Relaxed structures: P63/mmc Mg(0001) on P43212 ZnP2(001)

15 cells of Mg(0001) on 5 of ZnP2(001), with [7-5-20] along [120]; the film is strained by +1.4% and −2.4% in the plane and +0.3% along its normal. The learned potential PET-MAD placed the film on the substrate, for up to three pairs of terminations. DFT then relaxed up to 6 Å on each side of the interface, with the rest of the substrate held and the rest of the film rigid, and the same atoms of each slab alone.

The interface (Mg75P80Zn40), relaxed in r2SCAN+rVV10:
195
Lattice="5.0366 10.0732 0 -10.0732 5.0366 0 0 0 43.2" pbc="T T F"
P -1.407 1.012 7.059
P -6.443 6.048 7.059
P -1.407 6.048 7.059
P -6.443 11.085 7.059
P -1.407 11.085 7.059
Zn -8.041 4.403 7.466
Zn -3.005 4.403 7.466
Zn 2.032 4.403 7.466
Zn -3.005 9.44 7.466
Zn 2.032 9.44 7.466
P -2.405 2.392 8.408
P -7.441 7.429 8.408
P -2.405 7.429 8.408
P 2.632 7.429 8.408
P -2.405 12.465 8.408
P -10.039 5.072 8.454
P -5.003 5.072 8.454
P 0.034 5.072 8.454
P -5.003 10.109 8.454
P 0.034 10.109 8.454
P -9.102 6.626 9.652
P -4.066 6.626 9.652
P 0.971 6.626 9.652
P -4.066 11.663 9.652
P 0.971 11.663 9.652
Zn -5.735 3.268 9.798
Zn -0.698 3.268 9.798
Zn -5.735 8.305 9.798
Zn -0.698 8.305 9.798
Zn -5.735 13.341 9.798
Zn -8.33 5.718 11.651
Zn -3.293 5.718 11.651
Zn 1.743 5.718 11.651
Zn -3.293 10.755 11.651
Zn 1.743 10.755 11.651
P -6.642 4.037 11.805
P -1.606 4.037 11.805
P -6.642 9.074 11.805
P -1.606 9.074 11.805
P 3.431 9.074 11.805
P -2.477 2.422 13.034
P -5.078 4.94 12.999
P -0.042 4.94 12.999
P -7.513 7.459 13.034
P -2.477 7.459 13.034
P 2.56 7.459 13.034
P -5.078 9.977 12.999
P -0.042 9.977 12.999
P -2.477 12.495 13.034
P -5.078 15.014 12.999
P -0.913 1.519 14.227
P -5.949 6.556 14.227
P -0.913 6.556 14.227
P -5.949 11.592 14.227
P -0.913 11.592 14.227
Zn -4.262 3.2 14.382
Zn 0.775 3.2 14.382
Zn -4.262 8.236 14.382
Zn 0.775 8.236 14.382
Zn -4.262 13.273 14.382
Zn -6.873 5.811 16.242
Zn -1.837 5.811 16.242
Zn -6.873 10.848 16.242
Zn -1.837 10.848 16.242
Zn 3.2 10.848 16.242
P -3.518 4.124 16.396
P 1.519 4.124 16.396
P -3.518 9.16 16.396
P 1.519 9.161 16.396
P -3.518 14.197 16.396
P -2.615 2.56 17.59
P -5.133 4.995 17.625
P -0.096 4.995 17.625
P -7.651 7.597 17.59
P -2.615 7.597 17.59
P 2.422 7.597 17.59
P -5.133 10.032 17.625
P -0.096 10.032 17.625
P 4.94 10.032 17.625
P -2.615 12.633 17.59
P -6.021 3.413 18.816
P -0.994 3.425 18.814
P -6.028 8.464 18.819
P -1.004 8.468 18.836
P 4.047 8.455 18.823
Zn 0.684 1.743 18.954
Zn -4.356 6.779 18.971
Zn 0.683 6.791 18.964
Zn -4.337 11.809 18.991
Zn 0.689 11.802 18.969
Zn -6.773 4.303 20.83
Zn -1.762 4.374 20.79
Zn -6.778 9.404 20.814
Zn 3.286 9.351 20.838
P -8.443 5.997 20.92
Zn -1.763 9.37 20.87
P -3.458 6.035 20.996
P 1.618 6.041 20.96
P 1.592 11.017 20.972
P -3.422 11.074 21.033
P -2.53 2.585 22.134
P -10.017 5.126 22.134
P 0.026 5.138 22.125
P -7.579 7.619 22.143
P -4.997 5.072 22.189
P 2.496 7.617 22.24
P 0.043 10.12 22.213
P -5.036 10.21 22.206
P -2.64 7.65 22.263
P -2.503 12.668 22.278
P 0.934 3.523 23.302
P -4 3.509 23.417
P 0.905 8.473 23.443
P -4.02 13.711 23.44
Zn -0.752 1.847 23.488
P -4.252 8.539 23.453
Zn -5.919 6.716 23.591
Zn -0.894 6.764 23.591
Zn -5.774 11.951 23.648
Zn -0.725 11.807 23.668
Mg -7.952 5.578 25.431
Mg -1.923 4.337 25.514
Mg -3.908 10.317 25.559
Mg 2.2 9.016 25.684
Mg -3.887 1.967 25.837
Mg -4.952 5.043 25.786
Mg -2.805 7.336 25.755
Mg -0.855 9.761 25.834
Mg 1.149 3.622 25.855
Mg -6.904 10.991 25.942
Mg -4.908 13.305 25.93
Mg 0.171 6.624 26.037
Mg -5.906 7.967 25.975
Mg -1.905 12.653 25.986
Mg -0.886 1.257 26.077
Mg -3.625 3.739 28.343
Mg -2.62 9.105 28.323
Mg -0.624 3.112 28.419
Mg -6.65 4.423 28.368
Mg -9.643 5.044 28.447
Mg -4.602 6.742 28.432
Mg -7.679 7.367 28.399
Mg 0.399 8.447 28.419
Mg -5.624 9.755 28.435
Mg 2.39 10.766 28.445
Mg -3.639 12.068 28.419
Mg 1.431 5.379 28.47
Mg -1.619 6.063 28.471
Mg 3.409 7.766 28.453
Mg -0.601 11.458 28.512
Mg -0.883 1.281 31.015
Mg -3.905 1.952 31.015
Mg 1.131 3.631 31.015
Mg -1.891 4.303 31.015
Mg -4.913 4.974 31.015
Mg -7.935 5.646 31.015
Mg 0.124 6.653 31.015
Mg -2.898 7.325 31.015
Mg -5.92 7.996 31.015
Mg 2.139 9.004 31.015
Mg -0.883 9.675 31.015
Mg -3.905 10.347 31.015
Mg -6.927 11.018 31.015
Mg -1.891 12.697 31.015
Mg -4.913 13.369 31.015
Mg -0.6 3.053 33.617
Mg -3.622 3.725 33.617
Mg -6.644 4.396 33.617
Mg -9.666 5.068 33.617
Mg 1.415 5.404 33.617
Mg -1.607 6.075 33.617
Mg -4.629 6.747 33.617
Mg -7.651 7.418 33.617
Mg 3.429 7.754 33.617
Mg 0.407 8.426 33.617
Mg -2.615 9.097 33.617
Mg -5.637 9.769 33.617
Mg 2.422 10.776 33.617
Mg -0.6 11.448 33.617
Mg -3.622 12.119 33.617
Mg -0.884 1.281 36.24
Mg -3.906 1.952 36.24
Mg 1.131 3.631 36.24
Mg -1.891 4.303 36.24
Mg -4.913 4.974 36.24
Mg -7.935 5.646 36.24
Mg 0.123 6.653 36.24
Mg -2.899 7.325 36.24
Mg -5.921 7.996 36.24
Mg 2.138 9.004 36.24
Mg -0.884 9.675 36.24
Mg -3.906 10.347 36.24
Mg -6.928 11.018 36.24
Mg -1.891 12.697 36.24
Mg -4.913 13.369 36.24

The strained slab of P63/mmc Mg(0001) alone (Mg75), relaxed in r2SCAN+rVV10:
75
Lattice="5.0366 10.0732 0 -10.0732 5.0366 0 0 0 24" pbc="T T F"
Mg -0.837 1.274 6.784
Mg -3.861 1.946 6.781
Mg 1.174 3.624 6.781
Mg -1.847 4.295 6.784
Mg -4.866 4.968 6.78
Mg -7.888 5.639 6.785
Mg 0.166 6.646 6.781
Mg -2.854 7.318 6.784
Mg -5.877 7.99 6.781
Mg 2.179 8.996 6.775
Mg -0.84 9.67 6.78
Mg -3.861 10.34 6.78
Mg -6.887 11.011 6.784
Mg -1.847 12.691 6.782
Mg -4.868 13.363 6.788
Mg -0.575 3.039 9.407
Mg -3.597 3.712 9.403
Mg -6.619 4.381 9.404
Mg -9.639 5.053 9.409
Mg 1.439 5.391 9.404
Mg -1.583 6.062 9.405
Mg -4.606 6.734 9.403
Mg -7.627 7.407 9.403
Mg 3.455 7.74 9.403
Mg 0.432 8.412 9.402
Mg -2.589 9.084 9.403
Mg -5.613 9.757 9.404
Mg 2.449 10.758 9.402
Mg -0.573 11.433 9.404
Mg -3.595 12.103 9.406
Mg -0.841 1.273 12
Mg -3.863 1.945 12
Mg 1.174 3.624 12
Mg -1.848 4.295 12
Mg -4.87 4.967 12
Mg -7.892 5.638 12
Mg 0.167 6.646 12
Mg -2.855 7.317 12
Mg -5.877 7.989 12
Mg 2.181 8.996 12
Mg -0.841 9.668 12
Mg -3.863 10.339 12
Mg -6.885 11.011 12
Mg -1.848 12.69 12
Mg -4.87 13.361 12
Mg -0.558 3.046 14.602
Mg -3.579 3.717 14.602
Mg -6.601 4.389 14.602
Mg -9.623 5.06 14.602
Mg 1.457 5.396 14.602
Mg -1.565 6.068 14.602
Mg -4.587 6.739 14.602
Mg -7.609 7.411 14.602
Mg 3.472 7.746 14.602
Mg 0.45 8.418 14.602
Mg -2.572 9.089 14.602
Mg -5.594 9.761 14.602
Mg 2.464 10.768 14.602
Mg -0.557 11.44 14.602
Mg -3.579 12.111 14.602
Mg -0.841 1.273 17.225
Mg -3.863 1.945 17.225
Mg 1.173 3.623 17.225
Mg -1.849 4.295 17.225
Mg -4.871 4.967 17.225
Mg -7.893 5.638 17.225
Mg 0.166 6.645 17.225
Mg -2.856 7.317 17.225
Mg -5.878 7.989 17.225
Mg 2.181 8.996 17.225
Mg -0.841 9.668 17.225
Mg -3.863 10.339 17.225
Mg -6.885 11.011 17.225
Mg -1.849 12.689 17.225
Mg -4.871 13.361 17.225
